Relaxed point defects in La3SmNi4 (Pmm2)

Each is one defect in a periodic cell, named by the atoms that it adds and removes. Nearby atoms may have rearranged, and its site needn't be the most stable one. Unless it was free, the lattice is the bulk crystal's, which may come from another functional.

One interstitial H atom (HLa12Ni16Sm4), relaxed in r2SCAN with the lattice free:
33
Lattice="0 8.7064 0 7.6288 -4.3532 -0.0158 -7.6061 8.7064 -10.7255" pbc="T T T"
La -3.798 8.707 -10.728
La 0.018 8.707 -10.698
Ni -1.929 6.519 -10.07
Ni -1.929 10.895 -10.07
Ni -5.705 10.866 -10.026
Ni -5.705 15.254 -10.026
Ni -1.942 8.707 -8.451
Ni -1.914 13.06 -8.543
Ni -5.718 8.707 -8.44
Ni -5.709 13.06 -8.437
La -3.82 6.518 -7.815
La 0.003 6.526 -7.822
La -3.82 10.896 -7.815
La 0.003 10.888 -7.822
La -1.885 4.354 -5.238
La 1.901 4.354 -5.25
La -1.906 8.707 -5.244
La 1.901 8.707 -5.239
Ni 0.007 2.187 -4.541
Ni 3.833 2.176 -4.545
Ni 0.007 6.521 -4.541
Ni 3.833 6.532 -4.545
Ni 3.823 0.001 -3.062
Ni 3.938 4.354 -3.148
Ni 0.079 4.354 -2.979
Ni 0.018 8.707 -3.024
Sm 5.739 -2.152 -2.402
Sm 1.919 2.14 -2.397
Sm 5.739 2.154 -2.402
Sm 1.919 6.567 -2.397
H 1.385 4.354 -1.969
La 3.757 4.354 -0.083
La 7.611 4.354 -0.029
